Relaxed structures from a DFT study of an O vacancy in amorphous In-Ga oxide (In:Ga = 3:1)

They can include metastable forms and reference structures, such as a clean host or a free molecule. Learned potentials proposed many of the starting structures, and made any amorphous part.

A periodic cell (Ga18In54O107, charge +2), relaxed in HSE06:
179
Lattice="13.2113 0 0 0 13.2113 0 0 0 13.2113" pbc="T T T"
In 4.763 3.107 0.068
In 6.283 7.695 0.198
O 1.751 12.131 0.173
O 12.406 11.507 0.304
O 11.62 1.086 0.365
O 0.992 1.46 0.605
O 9.612 3.674 0.611
O 2.779 3.784 0.633
O 12.202 8.732 0.594
In 5.539 11.334 0.613
In 8.542 9.984 0.693
In 7.785 0.383 0.829
O 7.638 6.055 0.927
In 2.797 0.377 1.227
O 12.298 5.511 1.157
O 1.685 6.973 1.188
In 3.355 8.36 1.267
In 0.812 10.585 1.285
O 5.766 4.128 1.442
In 10.874 12.372 1.38
O 4.934 9.724 1.731
O 7.604 8.446 1.817
O 7.441 11.573 1.751
Ga 12.862 1.696 1.869
O 5.04 7.139 1.909
O 10.216 7.079 1.937
O 6.651 1.641 2.005
O 4.413 12.499 2.14
O 9.334 0.24 2.206
O 9.968 10.546 2.195
In 10.753 4.646 2.273
Ga 0.4 6.222 2.256
Ga 2.559 3.511 2.409
Ga 5.071 5.443 2.538
Ga 8.47 6.705 2.462
In 11.286 8.943 2.587
O 2.318 9.863 2.577
O 3.563 1.883 2.724
O 11.605 2.784 2.723
O 12.19 0.177 2.856
In 7.268 3.401 2.973
O 1.024 2.603 3.086
O 8.867 4.809 3.115
O 12.875 10.359 3.082
O 3.44 4.912 3.18
O 12.869 7.63 3.226
In 6.134 8.969 3.244
O 1.747 12.797 3.186
In 5.407 0.68 3.415
Ga 8.467 11.789 3.363
O 0.844 5.215 3.748
In 3.337 11.377 3.699
In 10.511 1.175 3.859
O 6.25 5.003 3.879
In 1.132 8.938 4.139
O 8.253 7.248 4.215
In 13.203 12.064 4.202
In 2.29 1.291 4.331
O 8.761 2.341 4.27
O 2.885 7.804 4.292
O 7.049 12.756 4.347
O 11.315 5.036 4.438
O 7.873 10.099 4.366
O 9.822 12.418 4.5
In 12.962 3.572 4.615
O 10.736 8.687 4.626
O 4.903 10.388 4.656
O 5.963 2.195 4.826
In 2.529 5.799 4.879
O 5.756 7.792 4.886
O 3.867 0.042 5.01
In 11.901 6.98 5.05
Ga 8.964 8.708 5.055
O 1.542 10.852 5.206
In 9.704 3.936 5.367
O 11.379 2.399 5.496
In 6.895 6.185 5.475
In 7.676 1.173 5.722
O 3.084 3.756 5.659
O 1.058 1.965 5.807
O 0.478 7.753 5.782
In 4.172 8.63 5.788
In 6.613 11.103 5.816
Ga 4.851 3.2 5.894
O 12.211 12.725 5.859
O 8.714 5.492 6.468
In 10.282 12.027 6.46
O 0.512 4.484 6.578
O 5.855 4.558 6.572
O 3.2 6.646 6.744
O 8.955 8.343 6.889
O 6.35 13.008 6.943
In 12.725 1.161 7.037
O 8.537 2.853 6.965
O 11.356 6.389 6.999
In 4.329 0.142 7.091
O 9.118 0.411 7.096
Ga 1.91 3.29 7.147
O 8.361 11.051 7.126
O 5.69 9.8 7.311
In 1.599 10.982 7.287
O 4.344 2.137 7.377
O 3.041 9.333 7.362
In 1.561 7.9 7.509
O 6.327 6.813 7.592
Ga 9.683 6.816 7.667
Ga 12.686 5.393 7.768
In 4.578 5.633 7.943
In 7.64 4.445 8.046
O 3.398 11.817 7.965
O 10.995 11.09 8.156
O 0.622 12.703 8.162
Ga 9.554 1.82 8.302
Ga 6.442 8.424 8.335
O 0.377 9.553 8.321
O 1.002 2.141 8.425
O 11.383 1.712 8.532
O 2.955 4.22 8.545
In 9.444 9.786 8.508
In 7.558 12.462 8.575
O 0.569 6.563 8.763
Ga 4.315 10.353 8.767
O 11.876 4.495 9.094
O 8.919 5.918 9.142
O 5.91 4.306 9.2
O 10.469 8.016 9.236
In 4.348 2.73 9.467
O 8.841 3.259 9.508
O 7.845 8.797 9.491
In 12.632 11.369 9.453
Ga 1.586 0.457 9.553
O 5.73 11.701 9.595
O 8.647 0.697 9.654
In 12.515 8.047 9.742
O 3.357 0.861 9.801
O 5.303 8.92 9.753
O 4.131 6.413 9.909
In 12.758 2.794 9.956
O 3.038 9.748 10.091
O 8.55 11.223 10.073
In 2.145 5.473 10.15
O 5.9 1.54 10.257
In 10.239 4.604 10.301
O 1.14 12.1 10.64
In 6.723 10.262 10.749
In 8.804 7.425 10.78
Ga 3.753 8.117 10.797
O 12.485 9.789 10.822
In 7.692 2.188 10.905
O 11.641 12.575 10.912
O 0.725 1.398 11.022
O 1.023 4.043 11.017
In 5.682 5.306 11.003
O 1.982 7.335 11.01
In 9.629 12.71 11.11
In 4.864 0.016 11.192
O 11.16 3.049 11.359
O 4.158 3.872 11.375
O 6.919 6.821 11.564
O 12.348 6.97 11.571
In 2.408 10.867 11.703
O 9.619 5.758 11.948
O 7.085 3.86 12.053
O 4.31 11.48 12.131
In 1.916 2.708 12.29
In 13.208 13.12 12.327
O 8.965 1.23 12.375
O 9.667 8.603 12.409
In 11.274 10.067 12.392
O 4.347 7.954 12.554
O 6.485 12.894 12.629
In 0.775 7.642 12.65
O 6.82 9.762 12.699
O 3.744 1.36 12.75
Ga 10.455 2.321 12.866
O 9.715 11.502 12.859
Ga 8.327 4.809 13.043
O 1.826 9.397 13.081
In 11.012 6.941 13.191

A periodic cell (Ga18In54O107, charge +2), relaxed in r2SCAN:
179
Lattice="13.2113 0 0 0 13.2113 0 0 0 13.2113" pbc="T T T"
In 10.987 6.94 0.004
In 5.1 2.689 0.1
In 6.246 7.639 0.199
O 1.792 12.055 0.21
O 11.633 1.088 0.405
O 12.406 11.525 0.364
O 1.013 1.443 0.617
O 3.046 3.634 0.582
O 12.186 8.773 0.605
O 9.546 3.603 0.674
In 8.533 9.969 0.651
In 7.787 0.466 0.767
In 5.452 11.162 0.761
O 7.65 6.077 0.894
O 12.201 5.479 1.189
O 1.609 6.918 1.152
In 2.764 0.341 1.276
In 0.767 10.515 1.297
O 5.842 4.078 1.443
In 3.298 8.245 1.357
In 10.852 12.417 1.383
O 7.358 11.694 1.538
O 7.571 8.466 1.812
Ga 12.878 1.706 1.878
O 5.059 7.04 1.932
O 4.861 9.597 1.874
O 6.577 1.611 1.994
O 10.182 7.14 1.966
Ga 0.326 6.205 2.249
O 4.395 12.424 2.158
O 9.272 0.222 2.258
Ga 2.591 3.441 2.306
In 10.671 4.602 2.329
O 9.849 10.606 2.257
Ga 8.44 6.746 2.441
Ga 4.972 5.321 2.476
In 11.225 8.98 2.617
O 2.265 9.833 2.597
O 3.614 1.853 2.761
O 11.606 2.771 2.776
O 12.182 0.185 2.882
In 7.262 3.357 2.975
O 3.28 4.961 3.049
O 1.048 2.619 3.064
O 8.735 4.867 3.124
O 12.812 10.361 3.121
O 12.819 7.647 3.206
O 1.734 12.783 3.19
In 6.143 8.853 3.337
Ga 8.51 11.8 3.342
In 5.41 0.593 3.441
In 3.311 11.315 3.742
O 0.698 5.286 3.814
In 10.526 1.158 3.924
O 5.924 4.763 4.047
O 8.127 7.277 4.202
In 1.083 8.924 4.156
In 13.184 12.074 4.225
In 2.321 1.275 4.336
O 8.774 2.361 4.291
O 2.87 7.805 4.254
O 7.078 12.717 4.321
O 7.854 10.085 4.37
O 11.241 4.993 4.453
In 12.984 3.548 4.64
O 9.837 12.404 4.552
O 10.699 8.644 4.656
O 4.91 10.326 4.686
O 5.966 2.138 4.821
In 2.44 5.828 4.877
O 5.651 7.638 4.918
In 11.904 6.924 5.033
O 3.878 13.16 4.973
Ga 8.932 8.693 5.087
O 1.534 10.834 5.208
Ga 4.959 3.585 5.363
O 3.139 3.875 5.522
In 9.726 3.903 5.489
In 6.89 6.135 5.53
O 11.406 2.38 5.573
In 7.671 1.178 5.752
O 1.099 1.94 5.81
O 0.5 7.68 5.784
In 4.139 8.598 5.834
In 6.606 11.101 5.84
O 12.216 12.716 5.914
O 8.717 5.51 6.497
In 10.274 12.035 6.537
O 0.585 4.423 6.57
O 5.887 4.5 6.639
O 3.207 6.683 6.772
O 8.9 8.345 6.922
O 6.305 13.034 6.914
O 8.553 2.871 7.017
O 11.362 6.353 7.003
In 4.28 0.202 7.056
O 9.117 0.446 7.111
In 12.734 1.173 7.089
Ga 2.098 3.152 7.126
O 8.312 11.099 7.196
O 3.852 2.152 7.294
O 5.68 9.752 7.311
In 1.59 11.002 7.287
O 3.019 9.35 7.415
In 1.545 7.894 7.543
O 6.343 6.754 7.645
Ga 12.705 5.31 7.727
Ga 9.699 6.83 7.694
In 4.563 5.606 7.98
O 3.394 11.837 7.955
In 7.638 4.442 8.122
O 0.598 12.676 8.203
Ga 6.434 8.385 8.342
O 0.341 9.542 8.301
O 10.957 11.119 8.28
Ga 9.558 1.82 8.367
O 1.002 2.115 8.449
O 2.94 4.257 8.54
O 11.382 1.68 8.616
In 9.375 9.823 8.567
In 7.424 12.558 8.647
O 0.539 6.515 8.748
Ga 4.283 10.347 8.756
O 11.873 4.473 9.09
O 5.888 4.281 9.236
O 8.937 5.904 9.168
O 10.444 8.028 9.235
In 4.374 2.684 9.328
O 7.809 8.774 9.532
In 12.706 11.266 9.498
Ga 1.561 0.446 9.572
O 8.799 3.223 9.591
O 5.645 11.647 9.593
O 8.706 0.666 9.684
O 6.002 1.308 9.703
O 5.25 8.842 9.736
In 12.482 7.967 9.753
O 3.314 0.888 9.864
In 12.8 2.811 10.001
O 4.095 6.336 10.008
In 2.063 5.493 10.102
O 8.43 11.24 10.147
O 3.066 9.789 10.155
In 10.233 4.57 10.33
O 1.201 12.076 10.684
In 8.756 7.381 10.811
Ga 3.728 8.088 10.817
In 6.62 10.199 10.761
In 7.558 2.056 10.928
O 1.915 7.396 10.929
O 12.629 9.668 10.901
O 0.724 1.379 11.049
O 11.685 12.355 11.024
In 4.851 0.098 11.099
O 1.083 4.021 11.058
In 5.604 5.181 11.098
In 9.686 12.677 11.08
O 11.21 3.08 11.42
O 4.282 3.518 11.377
O 6.845 6.774 11.547
O 12.316 6.883 11.586
In 2.534 10.899 11.784
O 9.595 5.729 11.986
O 7.077 3.81 12.069
In 2.156 2.652 12.192
O 4.56 11.522 12.157
O 9.074 1.153 12.376
O 9.661 8.616 12.398
In 11.297 10.125 12.353
In 0.062 13.113 12.38
O 6.371 0.962 12.45
In 0.736 7.701 12.606
O 4.298 7.946 12.593
O 3.678 1.156 12.748
O 6.76 9.736 12.73
Ga 10.472 2.316 12.883
O 9.7 11.498 12.881
Ga 8.304 4.766 13.058
O 1.879 9.373 13.111

A periodic cell (Ga18In54O107, charge +2), relaxed in HSE06:
179
Lattice="13.2113 0 0 0 13.2113 0 0 0 13.2113" pbc="T T T"
In 5.04 2.747 0.049
In 10.998 6.948 0.001
In 6.248 7.644 0.189
O 1.77 12.059 0.224
O 11.624 1.075 0.401
O 12.395 11.513 0.351
O 1.001 1.435 0.637
O 9.563 3.607 0.645
O 2.991 3.655 0.589
O 12.185 8.773 0.62
In 8.522 9.976 0.65
In 7.764 0.491 0.788
In 5.445 11.162 0.77
O 7.646 6.075 0.876
O 12.201 5.5 1.21
O 1.618 6.932 1.175
In 2.763 0.331 1.275
In 3.308 8.255 1.344
In 0.764 10.518 1.301
O 5.838 4.043 1.424
In 10.846 12.409 1.368
O 7.348 11.71 1.512
O 7.553 8.47 1.794
Ga 12.866 1.686 1.888
O 5.045 7.017 1.903
O 10.173 7.175 1.936
O 4.871 9.589 1.872
O 6.634 1.598 2.094
O 9.275 0.205 2.248
O 4.388 12.424 2.177
Ga 2.579 3.427 2.318
In 10.687 4.582 2.319
Ga 0.329 6.219 2.27
O 9.839 10.606 2.25
Ga 4.984 5.301 2.45
Ga 8.446 6.748 2.414
In 11.228 8.981 2.615
O 2.262 9.831 2.605
O 3.588 1.837 2.766
O 11.591 2.753 2.758
O 12.168 0.169 2.881
In 7.3 3.37 2.95
O 1.033 2.619 3.084
O 3.314 4.921 3.069
O 8.758 4.87 3.068
O 12.814 10.365 3.12
O 12.82 7.651 3.223
O 1.722 12.776 3.208
In 6.144 8.852 3.334
Ga 8.513 11.814 3.34
In 5.403 0.594 3.461
O 0.727 5.29 3.826
In 3.301 11.314 3.754
In 10.524 1.163 3.911
O 5.955 4.736 4.02
O 8.107 7.269 4.177
In 1.076 8.932 4.168
In 13.177 12.067 4.233
In 2.304 1.26 4.337
O 8.78 2.372 4.304
O 2.841 7.803 4.298
O 7.073 12.703 4.331
O 11.249 4.991 4.442
O 7.844 10.073 4.366
O 10.681 8.62 4.63
O 9.823 12.43 4.561
In 12.998 3.564 4.659
O 4.9 10.32 4.69
O 5.933 2.094 4.889
In 2.481 5.812 4.869
O 5.633 7.63 4.895
In 11.894 6.927 5.039
O 3.863 13.158 4.977
Ga 8.922 8.676 5.068
O 1.526 10.839 5.227
Ga 4.981 3.594 5.341
O 11.421 2.387 5.549
In 9.754 3.889 5.5
In 6.885 6.142 5.522
O 3.169 3.88 5.551
In 7.672 1.17 5.749
O 1.116 1.941 5.821
O 0.435 7.756 5.807
In 4.14 8.595 5.835
In 6.608 11.092 5.835
O 12.211 12.738 5.906
O 8.707 5.488 6.478
In 10.274 12.049 6.532
O 0.579 4.408 6.595
O 5.891 4.522 6.616
O 3.192 6.674 6.771
O 8.922 8.32 6.899
O 6.31 13.012 6.927
In 4.296 0.201 7.041
O 8.57 2.858 7.012
O 11.352 6.301 6.987
O 9.088 0.426 7.127
In 12.747 1.173 7.09
Ga 2.104 3.142 7.143
O 8.325 11.075 7.179
O 5.691 9.764 7.315
In 1.62 10.994 7.309
O 3.813 2.118 7.355
O 3.032 9.335 7.42
In 1.538 7.901 7.523
O 6.315 6.776 7.613
Ga 12.712 5.312 7.749
Ga 9.7 6.804 7.683
In 4.559 5.604 7.963
O 3.426 11.834 7.955
In 7.637 4.417 8.098
O 10.972 11.09 8.227
O 0.617 12.668 8.209
Ga 6.433 8.388 8.336
O 0.378 9.555 8.33
Ga 9.544 1.801 8.374
O 0.986 2.106 8.462
In 9.403 9.793 8.53
O 11.373 1.695 8.582
O 2.945 4.261 8.552
In 7.455 12.511 8.631
O 0.541 6.539 8.752
Ga 4.313 10.361 8.776
O 11.885 4.487 9.122
O 5.886 4.285 9.198
O 8.931 5.881 9.151
O 10.456 7.998 9.212
In 4.352 2.688 9.359
O 7.835 8.756 9.502
In 12.685 11.296 9.484
Ga 1.555 0.45 9.592
O 8.789 3.199 9.579
O 5.691 11.645 9.632
O 8.673 0.647 9.696
O 5.278 8.856 9.74
O 5.965 1.342 9.768
In 12.485 7.985 9.753
O 3.294 0.9 9.921
In 12.793 2.807 10
O 4.115 6.349 9.992
In 2.088 5.492 10.112
O 8.481 11.21 10.119
O 3.107 9.803 10.185
In 10.215 4.541 10.313
In 6.685 10.178 10.741
O 1.187 12.076 10.699
In 8.773 7.371 10.794
Ga 3.749 8.093 10.82
In 7.549 2.055 10.941
O 12.53 9.708 10.853
O 1.096 4.016 11.044
In 5.649 5.201 11.048
O 1.949 7.374 10.956
O 11.682 12.439 10.977
In 4.843 0.127 11.136
O 0.7 1.382 11.065
In 9.684 12.664 11.082
O 11.19 3.056 11.4
O 4.302 3.585 11.379
O 6.861 6.795 11.539
O 12.343 6.94 11.606
In 2.528 10.914 11.792
O 7.125 3.852 12.012
O 9.627 5.735 11.961
In 2.086 2.649 12.233
O 4.511 11.594 12.216
O 9.054 1.13 12.384
O 9.654 8.602 12.394
In 11.288 10.086 12.377
In 0.039 13.101 12.371
O 6.343 1.036 12.504
In 0.774 7.68 12.621
O 4.311 7.974 12.597
O 6.76 9.76 12.715
O 3.643 1.201 12.764
Ga 10.463 2.294 12.869
O 9.715 11.47 12.865
Ga 8.331 4.782 13.037
O 1.863 9.383 13.109

A periodic cell (Ga18In54O107, charge +2), relaxed in r2SCAN:
179
Lattice="13.2113 0 0 0 13.2113 0 0 0 13.2113" pbc="T T T"
In 11.094 7.092 0.017
O 1.78 12.023 0.133
In 5.94 7.831 0.184
O 11.633 1.081 0.363
O 12.418 11.594 0.399
In 7.653 0.556 0.583
O 0.999 1.465 0.563
In 4.911 2.584 0.602
O 9.571 3.494 0.602
O 3.002 3.743 0.582
O 12.373 8.889 0.629
In 8.54 9.906 0.64
In 5.486 11.229 0.605
O 12.075 5.572 1.226
In 0.778 10.473 1.234
In 2.701 0.3 1.259
O 1.55 6.916 1.304
In 10.786 12.461 1.335
O 5.926 4.21 1.366
O 4.672 6.827 1.496
O 4.916 9.412 1.465
Ga 12.884 1.697 1.84
In 3.151 8.244 1.84
O 7.479 8.262 1.758
O 8.536 5.284 1.903
O 10.176 7.564 1.889
O 6.491 1.599 2.012
O 7.206 11.09 2.004
O 9.082 0.186 2.127
O 4.402 12.407 2.062
In 10.565 4.523 2.216
Ga 2.552 3.515 2.312
Ga 0.179 6.266 2.291
O 9.866 10.661 2.256
Ga 5.039 5.399 2.512
O 3.658 1.913 2.552
Ga 8.562 7.014 2.55
O 11.631 2.798 2.744
In 11.267 9.15 2.719
O 2.26 10.025 2.667
O 12.099 0.237 2.849
O 1.06 2.642 3.03
In 7.166 3.382 2.985
O 3.414 4.859 3.232
In 6.288 9.369 3.161
O 12.872 10.438 3.151
O 1.716 12.969 3.192
O 12.792 7.716 3.297
Ga 8.495 11.796 3.303
In 5.401 0.554 3.472
In 10.432 1.246 3.834
O 6.341 5.1 3.81
O 0.627 5.233 3.757
In 3.261 11.515 3.829
O 2.854 7.858 3.988
O 8.821 2.684 4.115
In 13.208 12.209 4.174
O 11.032 5.072 4.303
In 1.057 9.036 4.253
O 7.102 12.758 4.343
In 2.427 1.459 4.407
O 8.539 7.131 4.371
O 5.841 7.789 4.507
O 7.953 10.081 4.477
O 4.937 10.421 4.54
O 9.791 12.531 4.495
In 12.887 3.504 4.57
In 2.32 5.899 4.739
O 6.053 2.227 4.753
O 10.794 8.814 4.826
O 3.915 0.058 4.892
In 11.874 6.967 5.069
Ga 9.007 8.722 5.232
O 1.531 10.938 5.207
O 11.283 2.421 5.545
O 3.078 3.319 5.54
In 6.901 6.236 5.474
In 9.76 3.953 5.64
In 4.307 8.542 5.591
In 7.681 1.178 5.745
O 0.854 1.923 5.695
O 0.648 7.555 5.778
In 6.612 11.172 5.836
O 12.213 12.663 5.892
Ga 4.893 3.042 5.954
O 3.352 6.618 6.344
In 10.312 11.953 6.44
O 0.5 4.477 6.511
O 5.852 4.502 6.567
O 8.656 5.485 6.633
O 11.276 6.255 6.942
O 6.426 13.031 6.948
O 8.468 2.811 6.977
O 8.833 8.296 7.04
O 9.2 0.41 7.088
In 12.713 1.091 7.079
Ga 1.857 3.217 7.061
O 3.096 9.298 7.126
O 8.452 10.992 7.12
O 5.752 9.766 7.173
In 1.639 10.992 7.272
O 6.232 6.941 7.423
O 4.506 2.056 7.454
In 1.783 7.75 7.605
Ga 12.673 5.351 7.754
In 4.55 5.674 7.807
Ga 9.684 6.803 7.813
O 3.475 11.725 7.993
In 4.734 0.133 8.17
In 7.561 4.441 8.161
O 11.034 11.064 8.21
O 0.649 12.68 8.172
Ga 9.572 1.82 8.349
O 2.923 4.223 8.341
Ga 6.583 8.483 8.283
O 0.486 9.487 8.266
O 1.018 2.116 8.381
Ga 4.183 10.113 8.549
In 7.762 12.481 8.52
O 11.398 1.653 8.582
In 9.48 9.749 8.635
O 0.536 6.497 8.765
O 11.784 4.451 9.034
O 3.373 6.903 9.008
O 10.568 7.975 9.184
O 5.816 4.657 9.322
O 8.853 5.965 9.316
In 4.341 2.897 9.412
In 12.733 11.257 9.448
O 8.841 3.261 9.477
Ga 1.62 0.42 9.558
O 7.848 8.708 9.632
O 5.332 9.073 9.618
O 5.892 12.042 9.557
O 8.719 0.708 9.687
O 3.406 0.853 9.776
O 5.925 1.556 9.838
In 12.574 7.985 9.758
In 12.764 2.789 9.941
O 2.943 9.616 10.023
In 2.164 5.365 10.11
O 8.575 11.171 10.072
In 10.207 4.618 10.376
Ga 3.695 7.978 10.516
O 1.218 12.05 10.63
In 6.599 10.503 10.801
In 7.616 2.194 10.918
O 12.725 9.701 10.885
O 0.754 1.361 10.983
O 0.95 4.01 11.015
In 8.689 7.397 11.036
O 11.663 12.301 11.018
O 3.844 4.04 11.13
In 9.639 12.659 11.126
O 2.169 7.095 11.234
O 11.178 3.038 11.329
In 5.09 0.21 11.373
In 5.678 5.228 11.393
O 12.44 6.966 11.623
O 4.926 7.159 11.631
In 2.515 10.807 11.685
O 7.384 4.067 11.846
O 4.474 11.432 11.951
O 9.795 5.784 12.095
In 2.095 2.737 12.196
O 9.061 1.161 12.298
In 11.384 10.199 12.335
In 0.076 13.102 12.332
O 9.775 8.687 12.394
O 6.28 1.667 12.524
O 7.348 6.513 12.519
O 6.827 12.315 12.54
O 6.846 9.567 12.597
O 3.624 1.214 12.73
In 0.874 7.664 12.677
Ga 10.481 2.278 12.803
O 9.711 11.463 12.897
Ga 8.373 4.94 13.162
O 2.09 9.301 13.167

A periodic cell (Ga18In54O107, charge +2), relaxed in HSE06:
179
Lattice="13.2113 0 0 0 13.2113 0 0 0 13.2113" pbc="T T T"
In 11.043 7.155 0.043
O 1.763 12.02 0.12
In 5.927 7.82 0.154
O 11.642 1.094 0.364
O 12.408 11.613 0.41
In 7.651 0.618 0.622
O 1.011 1.448 0.562
In 4.895 2.608 0.616
O 9.562 3.514 0.568
O 2.985 3.733 0.585
O 12.393 8.921 0.614
In 5.529 11.204 0.611
In 8.598 9.81 0.715
In 2.712 0.279 1.246
In 0.762 10.466 1.213
O 1.488 6.938 1.342
In 10.776 12.494 1.339
O 5.919 4.201 1.401
O 11.854 5.716 1.376
O 4.636 6.829 1.471
O 4.892 9.416 1.46
O 8.638 5.474 1.746
O 9.965 8.041 1.734
Ga 12.908 1.691 1.839
O 7.354 8.245 1.759
In 3.135 8.259 1.821
O 7.246 11.043 2.005
O 6.471 1.595 2.051
O 4.396 12.391 2.056
O 9.081 0.249 2.155
Ga 2.569 3.522 2.326
In 10.434 4.438 2.305
Ga 0.088 6.312 2.316
O 9.904 10.849 2.448
O 3.666 1.908 2.539
Ga 5.038 5.422 2.505
Ga 8.558 7.111 2.517
O 2.234 10.031 2.648
O 11.712 2.839 2.707
In 11.252 9.258 2.806
O 12.068 0.26 2.869
O 1.091 2.648 3.045
In 7.105 3.358 3.03
In 6.252 9.386 3.164
O 12.888 10.474 3.164
O 1.708 12.978 3.177
O 3.437 4.848 3.271
O 12.738 7.772 3.328
Ga 8.456 11.874 3.314
In 5.366 0.549 3.47
O 9.054 3.109 3.724
O 0.649 5.252 3.722
In 10.428 1.36 3.778
O 6.366 5.133 3.779
In 3.256 11.509 3.805
O 2.85 7.9 3.977
In 1.053 9.069 4.248
In 0.008 12.242 4.167
O 11.107 5.121 4.348
O 8.569 7.143 4.337
O 6.97 12.659 4.328
In 2.412 1.454 4.404
O 5.846 7.799 4.515
O 7.934 10.07 4.5
O 4.895 10.389 4.547
In 12.893 3.541 4.555
In 2.304 5.976 4.688
O 9.482 12.902 4.695
O 6.184 2.167 4.776
O 3.888 0.053 4.867
O 10.777 8.845 4.874
In 11.869 7.01 5.114
Ga 8.986 8.724 5.247
O 1.54 10.965 5.197
In 6.909 6.243 5.443
O 11.267 2.453 5.484
O 3.149 3.144 5.612
In 9.77 3.981 5.584
In 4.303 8.518 5.595
O 0.823 1.927 5.677
In 7.732 0.95 5.788
O 0.649 7.59 5.767
O 12.15 12.68 5.845
In 6.588 11.104 5.852
Ga 4.978 2.953 5.982
O 3.324 6.602 6.326
O 0.51 4.476 6.518
O 5.854 4.49 6.52
In 10.3 11.978 6.475
O 8.644 5.455 6.6
O 8.505 2.728 6.815
O 11.276 6.266 6.969
O 8.823 8.256 7.042
O 6.449 12.918 6.995
In 12.722 1.078 7.066
Ga 1.85 3.205 7.058
O 3.114 9.271 7.131
O 8.486 10.957 7.119
O 5.753 9.721 7.174
O 9.176 0.329 7.28
In 1.695 11.018 7.252
O 6.206 6.914 7.382
O 4.783 2.018 7.529
In 1.75 7.78 7.615
Ga 12.673 5.343 7.758
In 4.532 5.641 7.766
Ga 9.66 6.759 7.804
O 3.528 11.697 8.001
In 7.536 4.355 8.054
O 0.545 9.558 8.219
O 11.058 11.014 8.183
O 0.65 12.674 8.153
In 4.786 0.09 8.258
O 2.953 4.169 8.333
Ga 6.585 8.434 8.259
Ga 9.581 1.78 8.385
O 0.995 2.114 8.369
O 11.411 1.674 8.547
In 9.505 9.721 8.619
Ga 4.189 10.066 8.557
In 7.792 12.422 8.588
O 0.507 6.527 8.756
O 3.361 6.859 8.999
O 11.803 4.47 9.071
O 10.527 7.927 9.217
O 5.835 4.626 9.264
O 8.831 5.911 9.276
In 4.37 2.865 9.427
O 8.796 3.215 9.382
In 12.758 11.185 9.419
Ga 1.601 0.412 9.547
O 7.848 8.696 9.599
O 5.343 9.018 9.602
O 5.943 11.976 9.606
O 3.377 0.864 9.731
O 8.719 0.68 9.782
O 5.908 1.49 9.946
In 12.764 2.788 9.94
In 12.505 7.856 9.851
In 2.234 5.318 10.136
O 2.979 9.602 10.052
O 8.618 11.12 10.101
In 10.155 4.571 10.333
Ga 3.674 7.939 10.512
O 1.207 12.023 10.617
O 12.69 9.63 10.836
In 6.645 10.392 10.772
In 7.628 2.175 10.943
O 0.722 1.334 10.978
O 0.998 3.963 11
In 8.748 7.386 10.965
O 11.64 12.207 11.031
O 3.899 4.06 11.107
O 2.145 7.064 11.224
In 9.623 12.612 11.199
O 11.126 2.998 11.28
In 5.744 5.245 11.31
In 5.147 0.194 11.474
O 4.907 7.129 11.623
O 12.447 6.919 11.715
In 2.534 10.816 11.687
O 7.455 4.091 11.769
O 9.831 5.804 12.025
O 4.462 11.46 12
In 2.083 2.698 12.219
O 9.076 1.133 12.345
O 9.799 8.699 12.293
In 11.405 10.207 12.318
In 0.066 13.071 12.316
O 7.354 6.539 12.426
O 6.306 1.742 12.578
O 6.858 9.589 12.624
O 6.809 12.383 12.615
O 3.635 1.223 12.735
In 0.887 7.654 12.693
Ga 10.481 2.288 12.806
O 9.713 11.405 12.976
Ga 8.427 4.988 13.095
O 2.088 9.298 13.152
